Relaxed structures from a DFT study of S substituting for Al at the coincidence interface of NiAl(110) with two sheets of graphene

They can include metastable forms and reference structures, such as a clean host or a free molecule. Learned potentials proposed many of the starting structures, and made any amorphous part.

A periodic cell (Al53C80Ni54S), relaxed in r2SCAN+rVV10 with the first 58 atoms held:
188
Lattice="8.5725 0 0 0 12.1234 0 -4.1205 0 20.717" pbc="T T T"
C -2.242 1.199 15.523
C -0.816 1.199 15.523
C 2.044 1.199 15.521
C 3.47 1.199 15.521
C -2.959 2.412 15.52
C -0.099 2.412 15.523
C 1.327 2.412 15.523
C 4.187 2.412 15.52
C -2.242 3.624 15.518
C -0.817 3.624 15.521
C 2.045 3.624 15.52
C 3.47 3.624 15.517
C -2.959 4.836 15.518
C -0.098 4.836 15.52
C 1.327 4.836 15.518
C 4.188 4.836 15.517
C -2.242 6.049 15.521
C -0.816 6.049 15.519
C 2.044 6.049 15.517
C 3.47 6.049 15.518
C -2.959 7.262 15.518
C -0.098 7.261 15.52
C 1.327 7.261 15.518
C 4.188 7.262 15.517
C -2.242 8.473 15.518
C -0.817 8.473 15.521
C 2.045 8.473 15.52
C 3.47 8.473 15.517
C -2.959 9.685 15.52
C -0.099 9.686 15.523
C 1.327 9.686 15.523
C 4.187 9.686 15.52
C -2.242 10.898 15.523
C -0.816 10.898 15.523
C 2.044 10.899 15.521
C 3.47 10.899 15.521
C -2.96 12.11 15.522
C -0.098 12.11 15.523
C 1.327 12.11 15.521
C 4.188 12.11 15.52
Al -2.02 2.006 19.077
Al 0.838 2.009 19.075
Al 3.696 2.007 19.075
Al -2.019 6.049 19.073
Al 0.839 6.049 19.079
Al 3.695 6.049 19.073
Al -2.02 10.091 19.077
Al 0.838 10.088 19.075
Al 3.696 10.09 19.075
Ni -3.449 4.03 19.255
Ni -0.593 4.028 19.253
Ni 2.267 4.027 19.254
Ni -3.449 8.068 19.255
Ni -0.593 8.07 19.253
Ni 2.267 8.07 19.254
Ni -3.45 12.11 19.255
Ni -0.588 12.11 19.254
Ni 2.263 12.11 19.255
Al 2.102 4.028 0.448
Al 4.958 4.027 0.449
Al 7.815 4.028 0.449
Al 2.102 8.069 0.448
Al 4.958 8.07 0.449
Al 7.815 8.069 0.449
Ni 0.673 2.01 0.476
Ni 3.527 2.006 0.474
Ni 6.389 2.005 0.473
Ni 0.674 6.049 0.468
Ni 3.531 6.048 0.47
Ni 6.386 6.048 0.473
Ni 0.673 10.088 0.477
Ni 3.527 10.091 0.474
Ni 6.39 10.092 0.474
Al 2.098 12.11 0.454
Al 4.957 12.11 0.456
Al 7.82 12.11 0.454
Al 2.097 2.006 2.488
Al 4.954 2.005 2.476
Al 7.824 2.007 2.485
Ni 0.677 4.033 2.456
Ni 3.526 4.025 2.463
Ni 6.39 4.026 2.464
Al 2.106 6.048 2.477
Al 4.958 6.048 2.478
Al 7.816 6.048 2.476
Ni 0.677 8.063 2.457
Ni 3.526 8.072 2.463
Ni 6.39 8.072 2.465
Al 2.097 10.091 2.488
Al 4.955 10.092 2.477
Al 7.824 10.09 2.485
Ni 0.675 12.11 2.49
Ni 3.519 12.11 2.476
Ni 6.396 12.11 2.472
Ni 0.679 2.013 4.526
Ni 3.52 1.996 4.509
Ni 6.386 2.013 4.483
Al -0.749 4.033 4.489
Al 2.105 4.027 4.497
Al 4.956 4.027 4.485
Ni 0.68 6.048 4.486
Ni 3.531 6.049 4.508
Ni 6.39 6.049 4.501
Al -0.748 8.064 4.49
Al 2.105 8.07 4.497
Al 4.955 8.071 4.486
Ni 0.679 10.084 4.526
Ni 3.52 10.101 4.508
Ni 6.387 10.085 4.484
Al -0.747 12.11 4.526
Al 2.071 12.111 4.546
Al 4.962 12.11 4.488
Al -0.788 2.026 6.498
Al 2.115 1.992 6.545
Al 4.978 2.015 6.498
Ni 0.685 4.002 6.515
Ni 3.544 4.024 6.508
Ni 6.387 4.05 6.487
Al -0.732 6.049 6.513
Al 2.102 6.049 6.515
Al 4.956 6.049 6.521
Ni 6.387 8.047 6.487
Ni 0.685 8.096 6.516
Ni 3.543 8.073 6.507
Al -0.788 10.071 6.499
Al 2.116 10.105 6.544
Al 4.977 10.081 6.498
Ni 3.553 12.11 6.497
Ni 6.363 12.11 6.495
Ni 0.563 12.11 6.665
Ni 0.625 2.009 8.431
Ni 3.616 2.024 8.427
Ni 6.371 2.042 8.424
Ni 0.7 6.048 8.435
Ni 3.522 6.048 8.441
Ni 6.395 6.048 8.42
Ni 0.626 10.087 8.431
Ni 3.615 10.074 8.426
Ni 6.372 10.056 8.426
Al 2.113 4.013 8.603
Al 4.979 4.045 8.626
Al -0.751 4.059 8.602
Al -0.75 8.038 8.601
Al 2.114 8.083 8.604
Al 4.978 8.053 8.625
Al 2.317 12.111 8.641
Al 5.015 12.11 8.608
S 0.063 12.109 9.078
C -1.533 0.026 12.207
C 1.328 0.026 12.219
C 2.753 0.026 12.205
C 5.615 0.026 12.199
C -0.814 1.238 12.207
C 0.61 1.238 12.213
C 3.473 1.239 12.199
C 4.896 1.238 12.197
C -1.533 2.449 12.188
C 1.329 2.45 12.196
C 5.615 2.45 12.189
C 2.753 2.45 12.193
C -0.814 3.663 12.178
C 0.61 3.663 12.181
C 3.472 3.663 12.181
C 4.897 3.663 12.178
C -1.533 4.875 12.174
C 1.329 4.875 12.173
C 2.753 4.875 12.173
C 5.615 4.875 12.174
C -0.814 6.087 12.173
C 0.61 6.087 12.169
C 3.473 6.087 12.171
C 4.896 6.087 12.174
C -1.533 7.299 12.174
C 1.329 7.3 12.173
C 2.753 7.3 12.174
C 5.615 7.299 12.175
C -0.814 8.512 12.18
C 0.61 8.512 12.182
C 3.472 8.512 12.182
C 4.896 8.512 12.179
C -1.533 9.725 12.19
C 1.329 9.725 12.198
C 2.753 9.724 12.194
C 5.615 9.725 12.19
C -0.814 10.937 12.209
C 0.61 10.936 12.215
C 3.472 10.936 12.2
C 4.896 10.936 12.198

A periodic cell (Al53C80Ni54S), relaxed in r2SCAN+rVV10 with the first 58 atoms held:
188
Lattice="8.5725 0 0 0 12.1234 0 -4.1205 0 20.717" pbc="T T T"
C -2.242 1.199 15.523
C -0.816 1.199 15.523
C 2.044 1.199 15.521
C 3.47 1.199 15.521
C -2.959 2.412 15.52
C -0.099 2.412 15.523
C 1.327 2.412 15.523
C 4.187 2.412 15.52
C -2.242 3.624 15.518
C -0.817 3.624 15.521
C 2.045 3.624 15.52
C 3.47 3.624 15.517
C -2.959 4.836 15.518
C -0.098 4.836 15.52
C 1.327 4.836 15.518
C 4.188 4.836 15.517
C -2.242 6.049 15.521
C -0.816 6.049 15.519
C 2.044 6.049 15.517
C 3.47 6.049 15.518
C -2.959 7.262 15.518
C -0.098 7.261 15.52
C 1.327 7.261 15.518
C 4.188 7.262 15.517
C -2.242 8.473 15.518
C -0.817 8.473 15.521
C 2.045 8.473 15.52
C 3.47 8.473 15.517
C -2.959 9.685 15.52
C -0.099 9.686 15.523
C 1.327 9.686 15.523
C 4.187 9.686 15.52
C -2.242 10.898 15.523
C -0.816 10.898 15.523
C 2.044 10.899 15.521
C 3.47 10.899 15.521
C -2.96 12.11 15.522
C -0.098 12.11 15.523
C 1.327 12.11 15.521
C 4.188 12.11 15.52
Al -2.02 2.006 19.077
Al 0.838 2.009 19.075
Al 3.696 2.007 19.075
Al -2.019 6.049 19.073
Al 0.839 6.049 19.079
Al 3.695 6.049 19.073
Al -2.02 10.091 19.077
Al 0.838 10.088 19.075
Al 3.696 10.09 19.075
Ni -3.449 4.03 19.255
Ni -0.593 4.028 19.253
Ni 2.267 4.027 19.254
Ni -3.449 8.068 19.255
Ni -0.593 8.07 19.253
Ni 2.267 8.07 19.254
Ni -3.45 12.11 19.255
Ni -0.588 12.11 19.254
Ni 2.263 12.11 19.255
Al 2.101 4.028 0.449
Al 4.957 4.027 0.449
Al 7.814 4.029 0.448
Al 2.101 8.069 0.449
Al 4.958 8.07 0.449
Al 7.814 8.069 0.448
Ni 0.671 2.009 0.476
Ni 3.527 2.005 0.474
Ni 6.39 2.006 0.473
Ni 0.671 6.049 0.468
Ni 3.53 6.049 0.473
Ni 6.385 6.049 0.47
Ni 0.67 10.088 0.476
Ni 3.527 10.092 0.474
Ni 6.39 10.091 0.474
Al 2.096 12.11 0.454
Al 4.959 12.11 0.456
Al 7.818 12.11 0.455
Al 2.093 2.007 2.485
Al 4.962 2.005 2.477
Al 7.819 2.006 2.488
Ni 0.667 4.033 2.457
Ni 3.527 4.025 2.465
Ni 6.39 4.025 2.463
Al 2.101 6.049 2.476
Al 4.958 6.049 2.478
Al 7.811 6.048 2.477
Ni 0.667 8.064 2.457
Ni 3.527 8.071 2.465
Ni 6.391 8.072 2.463
Al 2.093 10.09 2.485
Al 4.962 10.092 2.477
Al 7.819 10.091 2.489
Ni 0.669 12.11 2.49
Ni 3.521 12.11 2.472
Ni 6.398 12.11 2.476
Ni 0.665 2.013 4.525
Ni 3.53 2.012 4.485
Ni 6.397 1.996 4.508
Al -0.761 4.027 4.497
Al 2.093 4.033 4.49
Al 4.962 4.026 4.486
Ni 0.665 6.049 4.487
Ni 3.527 6.048 4.501
Ni 6.386 6.049 4.508
Al -0.76 8.07 4.498
Al 2.093 8.064 4.49
Al 4.961 8.07 4.486
Ni 0.665 10.084 4.525
Ni 3.531 10.084 4.484
Ni 6.396 10.101 4.509
Al -0.727 12.11 4.546
Al 2.092 12.11 4.526
Al 4.955 12.11 4.489
Al -0.77 1.993 6.546
Al 2.132 2.025 6.498
Al 4.94 2.016 6.5
Ni 0.66 4.002 6.516
Ni 3.53 4.05 6.487
Ni 6.374 4.024 6.507
Al -0.757 6.048 6.514
Al 2.078 6.048 6.516
Al 4.961 6.048 6.521
Ni 3.53 8.047 6.487
Ni 0.66 8.095 6.516
Ni 6.374 8.073 6.508
Al -0.77 10.104 6.546
Al 2.132 10.072 6.497
Al 4.939 10.082 6.499
Ni 3.554 12.111 6.495
Ni 6.366 12.11 6.498
Ni 0.778 12.11 6.663
Ni 0.722 2.01 8.432
Ni 3.542 2.037 8.426
Ni 6.303 2.025 8.427
Ni 0.639 6.048 8.436
Ni 3.526 6.048 8.423
Ni 6.397 6.048 8.439
Ni 0.723 10.086 8.432
Ni 3.543 10.06 8.425
Ni 6.302 10.071 8.428
Al -0.769 4.011 8.608
Al 4.939 4.043 8.625
Al 2.095 4.063 8.597
Al 2.096 8.034 8.598
Al -0.769 8.086 8.608
Al 4.937 8.054 8.626
Al -0.972 12.11 8.645
Al 4.905 12.11 8.608
S 1.282 12.11 9.079
C -1.585 0.002 12.204
C 1.277 0.002 12.229
C 2.701 0.002 12.213
C 5.563 0.002 12.2
C -0.866 1.214 12.206
C 0.558 1.214 12.217
C 3.42 1.214 12.197
C 4.844 1.214 12.195
C -1.586 2.426 12.189
C 1.276 2.426 12.194
C 2.701 2.426 12.187
C 5.563 2.426 12.187
C -0.867 3.639 12.179
C 0.558 3.639 12.179
C 3.419 3.639 12.176
C 4.844 3.638 12.175
C -1.585 4.852 12.173
C 1.276 4.851 12.169
C 2.701 4.851 12.168
C 5.562 4.852 12.172
C -0.867 6.064 12.172
C 0.557 6.064 12.166
C 3.42 6.064 12.167
C 4.843 6.064 12.171
C -1.585 7.275 12.173
C 1.276 7.276 12.169
C 2.701 7.276 12.168
C 5.562 7.275 12.172
C -0.867 8.488 12.179
C 0.558 8.488 12.179
C 3.419 8.489 12.176
C 4.844 8.489 12.175
C -1.586 9.701 12.189
C 1.276 9.701 12.195
C 2.701 9.701 12.187
C 5.563 9.701 12.187
C -0.866 10.912 12.206
C 0.558 10.913 12.218
C 3.42 10.913 12.197
C 4.844 10.913 12.195

A periodic cell (Al53C80Ni54S), relaxed in r2SCAN+rVV10 with the first 58 atoms held:
188
Lattice="8.5725 0 0 0 12.1234 0 -4.1205 0 20.717" pbc="T T T"
C -2.242 1.199 15.523
C -0.816 1.199 15.523
C 2.044 1.199 15.521
C 3.47 1.199 15.521
C -2.959 2.412 15.52
C -0.099 2.412 15.523
C 1.327 2.412 15.523
C 4.187 2.412 15.52
C -2.242 3.624 15.518
C -0.817 3.624 15.521
C 2.045 3.624 15.52
C 3.47 3.624 15.517
C -2.959 4.836 15.518
C -0.098 4.836 15.52
C 1.327 4.836 15.518
C 4.188 4.836 15.517
C -2.242 6.049 15.521
C -0.816 6.049 15.519
C 2.044 6.049 15.517
C 3.47 6.049 15.518
C -2.959 7.262 15.518
C -0.098 7.261 15.52
C 1.327 7.261 15.518
C 4.188 7.262 15.517
C -2.242 8.473 15.518
C -0.817 8.473 15.521
C 2.045 8.473 15.52
C 3.47 8.473 15.517
C -2.959 9.685 15.52
C -0.099 9.686 15.523
C 1.327 9.686 15.523
C 4.187 9.686 15.52
C -2.242 10.898 15.523
C -0.816 10.898 15.523
C 2.044 10.899 15.521
C 3.47 10.899 15.521
C -2.96 12.11 15.522
C -0.098 12.11 15.523
C 1.327 12.11 15.521
C 4.188 12.11 15.52
Al -2.02 2.006 19.077
Al 0.838 2.009 19.075
Al 3.696 2.007 19.075
Al -2.019 6.049 19.073
Al 0.839 6.049 19.079
Al 3.695 6.049 19.073
Al -2.02 10.091 19.077
Al 0.838 10.088 19.075
Al 3.696 10.09 19.075
Ni -3.449 4.03 19.255
Ni -0.593 4.028 19.253
Ni 2.267 4.027 19.254
Ni -3.449 8.068 19.255
Ni -0.593 8.07 19.253
Ni 2.267 8.07 19.254
Ni -3.45 12.11 19.255
Ni -0.588 12.11 19.254
Ni 2.263 12.11 19.255
Al 7.815 4.029 0.446
Al 2.104 8.069 0.449
Al 4.954 8.069 0.448
Al 7.816 8.067 0.448
Al 2.104 12.111 0.448
Al 7.814 12.113 0.448
Ni 0.676 2.008 0.48
Ni 3.529 2.007 0.48
Ni 6.381 2.008 0.48
Al 2.103 4.029 0.451
Al 4.955 4.029 0.45
Ni 0.677 6.049 0.48
Ni 3.529 6.05 0.479
Ni 6.382 6.049 0.48
Ni 0.669 10.091 0.468
Ni 3.53 10.09 0.466
Ni 6.389 10.09 0.468
Al 4.954 12.112 0.45
Al 2.105 2.011 2.494
Al 4.953 2.01 2.494
Al 7.815 2.009 2.48
Ni 0.672 4.029 2.456
Ni 3.529 4.029 2.473
Ni 6.386 4.029 2.455
Al 2.105 6.048 2.494
Al 4.953 6.048 2.493
Al 7.816 6.05 2.48
Ni 0.68 8.064 2.457
Ni 3.529 8.071 2.478
Ni 6.378 8.064 2.457
Al 2.099 10.091 2.464
Al 4.959 10.091 2.464
Al 7.815 10.091 2.478
Ni 0.68 12.118 2.457
Ni 3.528 12.111 2.478
Ni 6.378 12.118 2.457
Ni 0.705 10.091 4.447
Ni 6.353 10.092 4.447
Ni 0.658 2.02 4.501
Ni 3.529 1.998 4.535
Ni 6.4 2.019 4.503
Al -0.757 4.03 4.495
Al 2.1 4.03 4.504
Al 4.957 4.03 4.503
Ni 0.658 6.041 4.503
Ni 6.4 6.04 4.501
Ni 3.528 6.062 4.535
Al -0.758 8.085 4.478
Al 2.084 8.07 4.515
Al 4.975 8.07 4.515
Ni 3.529 10.091 4.461
Al -0.757 12.098 4.478
Al 2.083 12.114 4.515
Al 4.974 12.113 4.515
Ni 3.528 0.002 6.517
Al -0.757 1.98 6.531
Al 2.071 1.985 6.526
Al 4.985 1.985 6.526
Ni 0.662 4.031 6.512
Ni 3.529 4.031 6.512
Ni 6.395 4.03 6.513
Al -0.757 6.081 6.529
Al 2.072 6.076 6.528
Al 4.986 6.076 6.525
Ni 3.529 8.059 6.517
Ni 0.608 8.177 6.548
Ni 6.451 8.178 6.548
Al 2.16 10.092 6.486
Al 4.897 10.092 6.486
Ni 0.607 12.007 6.548
Ni 6.449 12.008 6.548
S -0.754 10.091 7.051
Ni 3.527 2.021 8.422
Ni 3.532 6.04 8.423
Ni 0.67 2.019 8.456
Ni 6.388 2.022 8.454
Ni 0.665 6.042 8.457
Ni 6.39 6.042 8.453
Ni 0.824 10.093 8.472
Ni 3.528 10.093 8.461
Ni 6.237 10.091 8.468
Al 2.118 0.021 8.649
Al 4.942 0.021 8.645
Al -0.758 4.03 8.623
Al 2.098 4.032 8.614
Al 4.959 4.03 8.618
Al 2.118 8.039 8.643
Al 4.94 8.041 8.647
Al -0.76 0.067 8.757
Al -0.759 7.997 8.761
C -0.805 1.183 12.195
C 0.619 1.183 12.192
C 3.481 1.183 12.189
C 4.905 1.183 12.191
C -1.524 2.394 12.19
C 1.338 2.394 12.188
C 2.762 2.394 12.187
C 5.625 2.394 12.188
C -0.805 3.607 12.185
C 0.62 3.607 12.185
C 3.481 3.606 12.184
C 4.906 3.607 12.183
C -1.524 4.819 12.187
C 1.338 4.819 12.183
C 2.763 4.819 12.182
C 5.624 4.819 12.186
C -0.805 6.031 12.191
C 0.619 6.031 12.185
C 3.482 6.031 12.184
C 4.905 6.031 12.188
C -1.524 7.243 12.191
C 1.338 7.243 12.188
C 2.763 7.244 12.186
C 5.624 7.243 12.191
C -0.805 8.456 12.19
C 0.62 8.456 12.192
C 3.481 8.456 12.19
C 4.906 8.456 12.19
C -1.525 9.669 12.193
C 1.339 9.668 12.194
C 2.762 9.669 12.193
C 5.624 9.669 12.194
C -0.805 10.88 12.195
C 0.62 10.88 12.193
C 3.481 10.88 12.192
C 4.905 10.88 12.195
C -1.524 12.093 12.195
C 1.338 12.093 12.192
C 2.763 12.093 12.189
C 5.624 12.093 12.195

A periodic cell (Al53C80Ni54S), relaxed in r2SCAN+rVV10 with the first 58 atoms held:
188
Lattice="8.5725 0 0 0 12.1234 0 -4.1205 0 20.717" pbc="T T T"
C -2.242 1.199 15.523
C -0.816 1.199 15.523
C 2.044 1.199 15.521
C 3.47 1.199 15.521
C -2.959 2.412 15.52
C -0.099 2.412 15.523
C 1.327 2.412 15.523
C 4.187 2.412 15.52
C -2.242 3.624 15.518
C -0.817 3.624 15.521
C 2.045 3.624 15.52
C 3.47 3.624 15.517
C -2.959 4.836 15.518
C -0.098 4.836 15.52
C 1.327 4.836 15.518
C 4.188 4.836 15.517
C -2.242 6.049 15.521
C -0.816 6.049 15.519
C 2.044 6.049 15.517
C 3.47 6.049 15.518
C -2.959 7.262 15.518
C -0.098 7.261 15.52
C 1.327 7.261 15.518
C 4.188 7.262 15.517
C -2.242 8.473 15.518
C -0.817 8.473 15.521
C 2.045 8.473 15.52
C 3.47 8.473 15.517
C -2.959 9.685 15.52
C -0.099 9.686 15.523
C 1.327 9.686 15.523
C 4.187 9.686 15.52
C -2.242 10.898 15.523
C -0.816 10.898 15.523
C 2.044 10.899 15.521
C 3.47 10.899 15.521
C -2.96 12.11 15.522
C -0.098 12.11 15.523
C 1.327 12.11 15.521
C 4.188 12.11 15.52
Al -2.02 2.006 19.077
Al 0.838 2.009 19.075
Al 3.696 2.007 19.075
Al -2.019 6.049 19.073
Al 0.839 6.049 19.079
Al 3.695 6.049 19.073
Al -2.02 10.091 19.077
Al 0.838 10.088 19.075
Al 3.696 10.09 19.075
Ni -3.449 4.03 19.255
Ni -0.593 4.028 19.253
Ni 2.267 4.027 19.254
Ni -3.449 8.068 19.255
Ni -0.593 8.07 19.253
Ni 2.267 8.07 19.254
Ni -3.45 12.11 19.255
Ni -0.588 12.11 19.254
Ni 2.263 12.11 19.255
Al 2.1 8.07 0.448
Al 4.959 8.07 0.448
Al 2.1 12.11 0.447
Al 4.958 12.111 0.45
Ni 0.675 2.01 0.474
Ni 3.529 2.006 0.476
Ni 6.385 2.01 0.474
Al 2.104 4.029 0.455
Al 4.954 4.029 0.454
Al 7.817 4.029 0.455
Ni 0.675 6.048 0.473
Ni 6.385 6.047 0.474
Ni 3.528 6.051 0.476
Al 7.816 8.068 0.45
Ni 0.67 10.09 0.47
Ni 3.529 10.09 0.469
Ni 6.389 10.09 0.473
Al 7.815 12.112 0.45
Al 2.105 2.01 2.489
Al 4.951 2.009 2.485
Al 7.821 2.011 2.477
Ni 0.683 4.029 2.475
Ni 3.527 4.029 2.489
Ni 6.379 4.029 2.471
Al 2.105 6.049 2.488
Al 4.951 6.05 2.485
Al 7.821 6.047 2.477
Ni 0.676 8.068 2.463
Ni 3.526 8.076 2.457
Ni 6.385 8.068 2.465
Al 2.096 10.091 2.477
Al 4.959 10.091 2.477
Al 7.817 10.091 2.479
Ni 0.676 12.114 2.464
Ni 3.525 12.107 2.457
Ni 6.385 12.114 2.466
Ni 0.683 2.021 4.509
Ni 3.524 2.004 4.526
Ni 6.39 2.005 4.484
Al -0.759 4.03 4.488
Al 2.131 4.03 4.545
Al 4.951 4.03 4.525
Ni 0.682 6.04 4.508
Ni 3.524 6.057 4.525
Ni 6.389 6.056 4.485
Al -0.752 8.07 4.486
Al 2.098 8.07 4.498
Al 4.951 8.077 4.49
Ni 0.672 10.092 4.509
Ni 3.523 10.092 4.488
Ni 6.385 10.092 4.501
Al -0.752 12.114 4.487
Al 2.098 12.113 4.498
Al 4.952 12.108 4.49
Ni 3.519 0.016 6.516
Al -0.774 2.003 6.5
Al 2.089 2.026 6.546
Al 4.992 1.992 6.498
Ni 0.653 4.031 6.497
Ni 6.414 4.031 6.493
Al 2.088 6.037 6.544
Al -0.774 6.06 6.502
Al 4.991 6.07 6.497
Ni 3.519 8.046 6.517
Ni 0.66 8.069 6.508
Ni 6.388 8.094 6.488
Al -0.753 10.093 6.522
Al 2.101 10.093 6.516
Al 4.937 10.093 6.516
Ni 0.66 12.117 6.509
Ni 6.389 12.091 6.488
Ni 3.638 4.032 6.66
Ni 0.589 1.994 8.429
Ni 3.582 2.012 8.433
Ni 6.404 1.981 8.427
Ni 0.594 6.067 8.429
Ni 3.579 6.056 8.429
Ni 6.398 6.081 8.428
Ni 0.682 10.095 8.442
Ni 3.501 10.092 8.434
Ni 6.384 10.094 8.424
Al 2.093 0.007 8.607
Al -0.805 4.033 8.605
Al 1.895 4.03 8.642
Al -0.775 8.085 8.62
Al 2.089 8.058 8.609
Al 4.954 8.107 8.602
Al -0.776 12.099 8.627
Al 4.953 12.082 8.6
S 4.155 4.035 9.071
C -2.248 1.173 12.187
C 0.614 1.173 12.185
C 2.038 1.173 12.188
C 4.9 1.173 12.189
C -1.529 2.385 12.193
C -0.105 2.385 12.193
C 2.758 2.385 12.201
C 4.181 2.385 12.207
C -2.249 3.597 12.202
C 0.613 3.597 12.198
C 2.038 3.597 12.204
C 4.9 3.597 12.217
C -1.53 4.809 12.192
C -0.105 4.809 12.194
C 2.757 4.81 12.211
C 4.181 4.81 12.219
C -2.249 6.022 12.186
C 0.614 6.022 12.188
C 2.038 6.021 12.195
C 4.9 6.021 12.196
C -1.529 7.234 12.177
C -0.105 7.234 12.179
C 2.757 7.234 12.182
C 4.181 7.234 12.181
C -2.248 8.447 12.174
C 0.613 8.447 12.175
C 2.038 8.447 12.174
C 4.9 8.447 12.171
C -1.529 9.659 12.172
C -0.105 9.659 12.173
C 2.757 9.659 12.172
C 4.181 9.659 12.171
C -2.248 10.871 12.173
C 0.614 10.871 12.173
C 2.038 10.871 12.175
C 4.9 10.871 12.174
C -1.529 12.083 12.176
C -0.105 12.083 12.176
C 2.757 12.083 12.179
C 4.181 12.083 12.179

A periodic cell (Al53C80Ni54S), relaxed in r2SCAN+rVV10 with the first 58 atoms held:
188
Lattice="8.5725 0 0 0 12.1234 0 -4.1205 0 20.717" pbc="T T T"
C -2.242 1.199 15.523
C -0.816 1.199 15.523
C 2.044 1.199 15.521
C 3.47 1.199 15.521
C -2.959 2.412 15.52
C -0.099 2.412 15.523
C 1.327 2.412 15.523
C 4.187 2.412 15.52
C -2.242 3.624 15.518
C -0.817 3.624 15.521
C 2.045 3.624 15.52
C 3.47 3.624 15.517
C -2.959 4.836 15.518
C -0.098 4.836 15.52
C 1.327 4.836 15.518
C 4.188 4.836 15.517
C -2.242 6.049 15.521
C -0.816 6.049 15.519
C 2.044 6.049 15.517
C 3.47 6.049 15.518
C -2.959 7.262 15.518
C -0.098 7.261 15.52
C 1.327 7.261 15.518
C 4.188 7.262 15.517
C -2.242 8.473 15.518
C -0.817 8.473 15.521
C 2.045 8.473 15.52
C 3.47 8.473 15.517
C -2.959 9.685 15.52
C -0.099 9.686 15.523
C 1.327 9.686 15.523
C 4.187 9.686 15.52
C -2.242 10.898 15.523
C -0.816 10.898 15.523
C 2.044 10.899 15.521
C 3.47 10.899 15.521
C -2.96 12.11 15.522
C -0.098 12.11 15.523
C 1.327 12.11 15.521
C 4.188 12.11 15.52
Al -2.02 2.006 19.077
Al 0.838 2.009 19.075
Al 3.696 2.007 19.075
Al -2.019 6.049 19.073
Al 0.839 6.049 19.079
Al 3.695 6.049 19.073
Al -2.02 10.091 19.077
Al 0.838 10.088 19.075
Al 3.696 10.09 19.075
Ni -3.449 4.03 19.255
Ni -0.593 4.028 19.253
Ni 2.267 4.027 19.254
Ni -3.449 8.068 19.255
Ni -0.593 8.07 19.253
Ni 2.267 8.07 19.254
Ni -3.45 12.11 19.255
Ni -0.588 12.11 19.254
Ni 2.263 12.11 19.255
Al 2.102 4.027 0.449
Al 4.957 4.028 0.449
Al 7.816 4.027 0.45
Al 2.102 8.07 0.449
Al 4.957 8.07 0.449
Al 7.816 8.07 0.45
Ni 0.673 2.007 0.478
Ni 3.53 2.006 0.476
Ni 6.386 2.008 0.478
Ni 0.674 6.049 0.473
Ni 3.529 6.049 0.47
Ni 6.386 6.049 0.473
Ni 0.672 10.09 0.478
Ni 3.53 10.091 0.476
Ni 6.386 10.089 0.478
Al 2.101 12.11 0.456
Al 4.959 12.11 0.458
Al 7.815 12.11 0.458
Al 2.103 2.005 2.489
Al 4.956 2.005 2.49
Al 7.815 2.008 2.486
Ni 0.677 4.032 2.463
Ni 3.529 4.024 2.465
Ni 6.382 4.032 2.462
Al 2.107 6.049 2.48
Al 4.952 6.049 2.48
Al 7.816 6.049 2.475
Ni 0.677 8.065 2.463
Ni 3.53 8.074 2.465
Ni 6.382 8.066 2.463
Al 2.103 10.092 2.489
Al 4.956 10.093 2.49
Al 7.816 10.09 2.486
Ni 0.674 12.11 2.483
Ni 3.529 12.111 2.48
Ni 6.386 12.11 2.484
Ni 0.676 2.016 4.509
Ni 3.53 1.989 4.523
Ni 6.383 2.016 4.51
Al -0.757 4.043 4.483
Al 2.11 4.024 4.498
Al 4.95 4.023 4.498
Ni 0.681 6.049 4.493
Ni 3.53 6.049 4.516
Ni 6.379 6.049 4.492
Al -0.757 8.055 4.483
Al 2.11 8.074 4.498
Al 4.95 8.074 4.498
Ni 0.676 10.081 4.508
Ni 3.53 10.108 4.523
Ni 6.384 10.082 4.51
Al -0.756 12.111 4.513
Al 2.077 12.111 4.53
Al 4.982 12.11 4.531
Al 2.089 1.998 6.545
Al 4.97 1.998 6.546
Al -0.755 2.078 6.472
Ni 0.681 4.04 6.498
Ni 3.53 4.013 6.524
Ni 6.378 4.038 6.499
Al -0.757 6.049 6.518
Al 2.112 6.049 6.529
Al 4.948 6.049 6.527
Ni 0.681 8.058 6.498
Ni 3.53 8.085 6.524
Ni 6.378 8.059 6.499
Al -0.755 10.02 6.472
Al 2.089 10.099 6.545
Al 4.97 10.1 6.547
Ni 3.528 12.111 6.494
Ni 0.585 12.111 6.624
Ni 6.477 12.111 6.621
Ni 3.527 2.014 8.448
Ni 0.686 6.049 8.432
Ni 6.371 6.049 8.43
Ni 3.527 10.084 8.448
Ni 0.61 1.944 8.457
Ni 6.454 1.945 8.454
Ni 3.533 6.049 8.459
Ni 0.611 10.153 8.455
Ni 6.456 10.153 8.455
Al 2.082 4.007 8.617
Al 4.978 4.003 8.621
Al -0.757 4.052 8.605
Al -0.756 8.046 8.605
Al 2.082 8.091 8.617
Al 4.978 8.094 8.621
S -0.761 12.11 8.567
Al 2.177 12.11 8.617
Al 4.885 12.111 8.611
C -0.873 1.191 12.148
C 0.551 1.191 12.146
C -0.873 10.889 12.148
C 0.551 10.889 12.146
C -1.592 12.102 12.147
C 1.27 12.102 12.143
C 3.413 1.192 12.163
C 4.837 1.192 12.164
C -1.592 2.403 12.16
C 1.27 2.403 12.162
C 2.694 2.403 12.168
C 5.556 2.403 12.168
C -0.873 3.616 12.169
C 0.552 3.616 12.171
C 3.413 3.615 12.177
C 4.838 3.616 12.175
C -1.592 4.829 12.18
C 1.27 4.828 12.179
C 2.695 4.828 12.179
C 5.556 4.829 12.181
C -0.873 6.04 12.184
C 0.551 6.04 12.18
C 3.414 6.04 12.181
C 4.837 6.04 12.184
C -1.592 7.252 12.18
C 1.27 7.252 12.179
C 2.695 7.252 12.179
C 5.556 7.252 12.181
C -0.873 8.465 12.169
C 0.552 8.465 12.171
C 3.413 8.465 12.176
C 4.838 8.465 12.174
C -1.592 9.678 12.16
C 1.27 9.677 12.162
C 2.694 9.677 12.168
C 5.556 9.678 12.168
C 3.413 10.889 12.163
C 4.837 10.889 12.163
C 2.695 12.102 12.154
C 5.556 12.102 12.155
